Relaxed point defects in CaTi2O5 (Pbam)

Each is one defect in a periodic cell, named by the atoms that it adds and removes. Nearby atoms may have rearranged, and its site needn't be the most stable one. Unless it was free, the lattice is the bulk crystal's, which may come from another functional.

Al in place of one Ti atom (AlCa8O40Ti15, charge +1), loosely relaxed in r2SCAN:
64
Lattice="7.5587 0 5.8538 -7.5587 0 5.8538 0 -8.5314 5.8538" pbc="T T T"
Ti 0.889 -3.064 2.889
O -1.191 -0.579 2.899
O -3.808 -0.009 4.145
O -0.024 -4.23 4.162
O 3.787 -0.015 4.189
O -2.997 -2.492 4.313
O 0.77 -1.77 4.341
Ti 0.016 -0.091 4.486
Ca 1.056 -5.619 5.82
O 2.605 -3.786 5.841
Ca -1.167 -2.817 5.753
Ca 2.792 -1.428 5.847
O -2.58 -4.739 5.857
Ca -4.792 -1.424 5.857
O -1.238 -0.499 5.878
O 6.404 -0.421 5.896
Ti 0.063 -8.494 7.291
Ti -3.743 -4.284 7.262
Ti 3.721 -4.246 7.294
O 0.214 -3.682 7.347
O -0.572 -6.553 7.39
O 2.966 -6.022 7.391
O -3.015 -2.504 7.368
O 4.582 -2.501 7.357
O 0.728 -2.213 7.37
O -6.729 -1.697 7.403
O -3.801 -0.004 7.552
Ti -4.668 -7.343 8.748
Ti 2.909 -7.315 8.806
O -2.565 -4.903 8.78
O 4.967 -4.891 8.791
O -4.968 -3.629 8.783
O 2.605 -3.644 8.81
Ti -2.923 -1.235 8.784
Ti 4.654 -1.205 8.756
O -1.183 -0.659 8.784
O 1.169 -7.865 8.878
Ti -0.893 -5.616 8.959
Al 0.94 -3.08 8.997
O 0.107 -4.365 9.933
O 6.829 -6.786 10.125
O -4.596 -6.031 10.16
O 3.018 -6.048 10.219
O -2.972 -2.517 10.19
O 0.797 -1.791 10.221
O -0.944 -6.839 10.256
Ti -3.752 -4.29 10.302
Ti 3.735 -4.247 10.271
Ti 0.05 -0.048 10.316
O -6.335 -8.038 11.706
Ca -2.881 -7.125 11.699
Ca 4.808 -7.105 11.674
Ca 1.096 -5.687 11.72
O -2.597 -4.754 11.712
O 2.588 -3.795 11.711
Ca -1.059 -2.857 11.714
O 1.139 -8.12 11.78
Ti -0.181 -8.395 13.16
O -0.863 -6.746 13.184
O 2.978 -6.026 13.226
O 3.796 -8.518 13.356
O 0.023 -4.27 13.372
O 1.189 -8.033 14.556
Ti -0.878 -5.431 14.677

Al in place of one Ti atom (AlCa8O40Ti15, atomic moments summing to 0.9 μB), relaxed in r2SCAN:
64
Lattice="7.5587 0 5.8538 -7.5587 0 5.8538 0 -8.5314 5.8538" pbc="T T T"
Al -0.003 -0.002 1.474
Ti 0.866 -3.039 2.898
O -1.168 -0.599 2.876
O -0.008 -4.257 4.168
O 3.758 -0.004 4.165
O -2.967 -2.517 4.306
O 0.796 -1.756 4.324
Ti -0.001 -0.001 4.438
Ca 1.055 -5.694 5.849
O -2.598 -4.76 5.844
O 2.592 -3.783 5.846
Ca -1.053 -2.866 5.842
Ca -4.826 -1.38 5.862
Ca 2.766 -1.404 5.851
O -1.182 -0.484 5.851
O 6.381 -0.489 5.901
Ti -3.781 -4.266 7.258
Ti 3.778 -4.267 7.258
Ti -0.003 -0.001 7.298
O -0.791 -6.808 7.397
O 2.983 -6.018 7.371
O -2.976 -2.516 7.374
O 4.572 -2.515 7.371
O 0.794 -1.765 7.378
O -6.774 -1.727 7.396
O -0.002 -4.275 7.508
O 3.772 -0.003 7.524
O 1.163 -7.933 8.729
Ti -4.657 -7.322 8.776
Ti 2.877 -7.331 8.764
Ti -0.871 -5.493 8.754
O -2.588 -4.907 8.769
O 4.975 -4.901 8.774
O -4.976 -3.626 8.768
O 2.579 -3.633 8.773
Ti 0.862 -3.066 8.791
Ti -2.906 -1.212 8.777
Ti 4.676 -1.202 8.763
O -1.194 -0.628 8.782
O -3.763 -8.529 10.019
O 0.004 -4.276 10.022
O -0.802 -6.777 10.178
O 6.758 -6.768 10.189
O -4.577 -6.019 10.178
O 2.962 -6.015 10.161
O -2.988 -2.514 10.179
O 0.798 -1.765 10.187
Ti -3.782 -4.266 10.285
Ti 3.776 -4.267 10.286
Ti -0.002 -0.002 10.412
O 1.178 -8.049 11.705
Ca 4.822 -7.157 11.715
Ca -2.77 -7.129 11.705
Ca 1.048 -5.668 11.698
O -2.596 -4.749 11.698
O 2.593 -3.775 11.699
Ca -1.059 -2.835 11.702
O -6.385 -8.044 11.755
O -0.8 -6.77 13.233
O 2.973 -6.016 13.227
O -3.778 -8.53 13.378
O -0.004 -4.259 13.362
O 1.189 -7.906 14.636
Ti -0.866 -5.468 14.646

Al in place of one Ti atom (AlCa8O40Ti15, charge +3, atomic moments summing to 1.7 μB), loosely relaxed in r2SCAN:
64
Lattice="7.5587 0 5.8538 -7.5587 0 5.8538 0 -8.5314 5.8538" pbc="T T T"
Ti 0.075 -0.003 1.452
Ti 0.888 -3.07 2.907
O -1.189 -0.626 2.925
O -0.022 -4.256 4.185
O -3.192 -2.504 4.238
O 3.846 -0.004 4.161
O 0.773 -1.81 4.384
Ti 0.031 -0.118 4.505
Ca -1.292 -2.82 5.582
Ca 1.081 -5.698 5.764
O -2.596 -4.747 5.836
O 2.602 -3.781 5.849
Ca -4.808 -1.429 5.844
Ca 2.868 -1.392 5.766
O -1.2 -0.54 5.916
O 6.4 -0.441 5.911
Ti 3.804 -4.215 7.248
Ti -3.791 -4.294 7.268
O -3.003 -2.5 7.328
O 4.562 -2.495 7.34
O -0.583 -6.563 7.376
O 2.928 -6.009 7.431
O 0.205 -3.13 7.418
O -6.726 -1.716 7.418
O 0.914 -1.98 7.516
Ti -2.882 -1.251 8.745
Ti 4.629 -1.151 8.723
Ti 2.907 -7.372 8.832
Ti -4.668 -7.324 8.759
O -2.581 -4.914 8.763
O 4.961 -4.894 8.795
O 2.572 -3.732 8.759
O -4.959 -3.627 8.778
O -1.136 -0.702 8.754
O 1.172 -7.908 8.885
Ti -0.943 -5.713 8.965
Al 0.985 -3.099 9.159
O 0.097 -4.437 9.841
O -3.776 -8.51 9.992
O 6.815 -6.808 10.135
O 2.967 -6.07 10.222
O -4.599 -6.025 10.17
O -2.953 -2.519 10.155
O -0.947 -6.895 10.29
Ti 3.722 -4.352 10.296
Ti -3.762 -4.279 10.281
O 0.778 -1.818 10.301
Ti 0.019 -0.04 10.325
O -6.342 -8.059 11.71
Ca -2.845 -7.147 11.691
Ca 4.863 -7.11 11.694
Ca 1.054 -5.698 11.727
O -2.59 -4.764 11.697
O 2.56 -3.825 11.703
Ca -1.049 -2.85 11.731
O 1.158 -8.103 11.776
Ti -0.145 -8.347 13.165
O -0.856 -6.718 13.178
O 2.962 -6.02 13.228
O 3.792 -8.508 13.338
O -3.803 -8.514 13.369
O 0.008 -4.265 13.397
O 1.196 -8.021 14.592
Ti -0.885 -5.434 14.682

Al in place of one Ti atom (AlCa8O40Ti15, charge +2, atomic moments summing to 0.9 μB), loosely relaxed in r2SCAN:
64
Lattice="7.5587 0 5.8538 -7.5587 0 5.8538 0 -8.5314 5.8538" pbc="T T T"
Ti 0.897 -3.071 2.902
O -1.183 -0.617 2.919
O 3.842 -0.001 4.149
O -0.013 -4.257 4.18
O -3.083 -2.497 4.273
O 0.785 -1.805 4.38
Ti 0.036 -0.114 4.503
Ca -1.266 -2.826 5.604
Ca 1.097 -5.718 5.755
O -2.589 -4.746 5.829
O 2.566 -3.784 5.843
Ca -4.793 -1.428 5.849
Ca 2.886 -1.393 5.778
O -1.193 -0.539 5.917
O 6.388 -0.429 5.91
Ti -3.76 -4.3 7.249
Ti 0.067 -8.528 7.305
Ti 3.72 -4.254 7.271
O -2.972 -2.531 7.348
O 4.547 -2.507 7.348
O -0.576 -6.546 7.376
O 2.971 -6.043 7.376
O -6.723 -1.711 7.418
O 0.197 -3.127 7.456
O 0.923 -1.962 7.534
O -3.802 -0.036 7.538
Ti -2.882 -1.251 8.745
Ti 4.642 -1.2 8.738
Ti -4.672 -7.339 8.752
Ti 2.909 -7.331 8.787
O -2.58 -4.92 8.771
O 4.962 -4.887 8.785
O 2.557 -3.699 8.782
O -4.959 -3.628 8.766
O -1.132 -0.689 8.752
O 1.165 -7.887 8.879
Ti -0.945 -5.709 8.975
Al 0.988 -3.105 9.169
O 0.083 -4.431 9.862
O -3.796 -8.528 9.989
O 6.81 -6.804 10.129
O -4.598 -6.027 10.148
O 2.996 -6.059 10.204
O -2.975 -2.521 10.167
O -0.965 -6.9 10.29
Ti -3.765 -4.286 10.295
Ti 3.707 -4.289 10.265
O 0.761 -1.825 10.306
Ti 0.013 -0.046 10.33
O -6.344 -8.066 11.71
Ca -2.891 -7.14 11.71
Ca 4.821 -7.101 11.67
Ca 1.086 -5.693 11.72
O -2.609 -4.757 11.702
O 2.567 -3.805 11.701
Ca -1.085 -2.852 11.739
O 1.164 -8.096 11.771
Ti -0.144 -8.342 13.156
O -0.863 -6.716 13.175
O 2.976 -6.026 13.218
O 3.794 -8.513 13.35
O 0.009 -4.262 13.387
O 1.188 -8.029 14.587
Ti -0.888 -5.431 14.677

Al in place of one Ti atom (AlCa16O80Ti31, charge -1), relaxed in r2SCAN:
128
Lattice="0 0 11.7076 -7.5587 -8.5314 5.8538 7.5587 -8.5314 5.8538" pbc="T T T"
O 0.788 -1.752 1.525
O 2.585 -3.631 2.926
Ti 0.858 -3.058 2.928
O -0.004 -4.27 4.175
O -4.594 -6.021 4.334
O 2.977 -6.016 4.336
O 0.784 -1.753 4.33
Ti 3.774 -4.264 4.445
Ti -3.773 -4.278 4.457
O -6.376 -8.052 5.848
Ca -2.741 -7.12 5.848
Ca 1.01 -5.682 5.839
O 1.192 -8.061 5.857
Ca 4.803 -7.127 5.861
O -2.617 -4.745 5.866
O 2.587 -3.785 5.856
Ca -1.049 -2.871 5.852
Ti -0.004 -8.538 7.259
Ti 7.551 -8.521 7.267
O 0.799 -10.29 7.374
O -0.806 -6.783 7.378
O -4.592 -6.03 7.372
O 2.988 -6.022 7.378
O 0.791 -1.757 7.378
O -3.777 -8.536 7.532
O 3.77 -8.539 7.532
O -0.015 -4.27 7.533
O 2.585 -12.16 8.78
Ti 0.873 -11.585 8.781
Ti -2.908 -9.751 8.781
Ti 4.643 -9.756 8.781
O -1.19 -9.175 8.779
O 6.356 -9.157 8.779
O -6.364 -7.909 8.782
O 1.187 -7.898 8.782
Ti -4.652 -7.312 8.78
Ti 2.904 -7.319 8.781
Ti -0.897 -5.483 8.78
O -2.614 -4.898 8.781
O 2.578 -3.637 8.78
Ti 0.859 -3.056 8.781
O -0.005 -12.804 10.03
O -3.774 -8.533 10.029
O 3.773 -8.535 10.03
O -0.014 -4.272 10.028
O -2.987 -11.047 10.186
O 4.573 -11.047 10.185
O 0.795 -10.291 10.188
O -0.809 -6.784 10.182
O -4.596 -6.028 10.189
O 2.983 -6.021 10.184
O 0.787 -1.758 10.184
Ti -0.005 -8.538 10.302
Ti 7.55 -8.521 10.295
Ti 3.782 -4.267 10.292
Ca 1.008 -14.196 11.73
O -2.591 -13.281 11.71
O 2.567 -12.31 11.705
Ca -1.008 -11.405 11.737
Ca -4.814 -9.936 11.704
Ca 2.737 -9.942 11.722
O -1.184 -9.031 11.709
O 6.36 -9.013 11.707
O -6.376 -8.052 11.711
O 1.192 -8.06 11.703
Ca -2.741 -7.12 11.714
Ca 4.803 -7.127 11.701
Ca 1.011 -5.682 11.721
O -2.617 -4.745 11.695
O 2.587 -3.785 11.706
Ca -1.049 -2.871 11.71
Ti -3.776 -12.797 13.123
Ti 0.03 -8.596 13.129
Ti 7.549 -8.535 13.118
Ti -3.772 -4.278 13.106
Ti 3.775 -4.263 13.116
O -0.775 -15.297 13.23
Ti 3.698 -12.772 13.156
O -2.993 -11.04 13.228
O 4.567 -11.037 13.223
O -0.791 -6.786 13.225
O -4.59 -6.022 13.227
O 2.982 -6.017 13.226
O 0.798 -10.291 13.282
O 0.04 -12.772 13.403
O -3.794 -8.531 13.386
O 3.775 -8.527 13.385
O -0.006 -4.268 13.387
Ti -0.833 -13.958 14.634
O -2.58 -13.413 14.635
O 2.559 -12.155 14.634
Al 0.841 -11.589 14.634
Ti 4.637 -9.757 14.634
Ti -2.918 -9.741 14.635
O 6.359 -9.175 14.633
O -1.212 -9.148 14.633
O -6.381 -7.896 14.636
O 1.191 -7.881 14.635
Ti -4.663 -7.307 14.635
Ti 2.907 -7.311 14.634
Ti -0.876 -5.524 14.634
O -2.598 -4.92 14.636
O 0.04 -12.773 15.866
O -3.79 -8.527 15.883
O 3.777 -8.524 15.883
O -0.778 -15.298 16.038
O -2.997 -11.039 16.04
O 4.564 -11.036 16.046
O 0.796 -10.292 15.988
O -0.793 -6.788 16.042
Ti 3.698 -12.773 16.114
Ti 0.028 -8.597 16.139
Ti 7.547 -8.535 16.151
Ca 1.008 -14.195 17.538
Ca -1.008 -11.405 17.532
Ca 2.737 -9.942 17.545
O -2.59 -13.281 17.558
O 2.567 -12.31 17.566
Ca -4.815 -9.936 17.564
O -1.183 -9.031 17.561
O 6.36 -9.013 17.564
O -0.809 -15.315 19.084
O -2.982 -11.048 19.083
O 4.578 -11.049 19.084
O -0.007 -12.803 19.239
Ti -0.876 -14.016 20.488
O -2.594 -13.436 20.489
O -0.814 -15.316 21.892
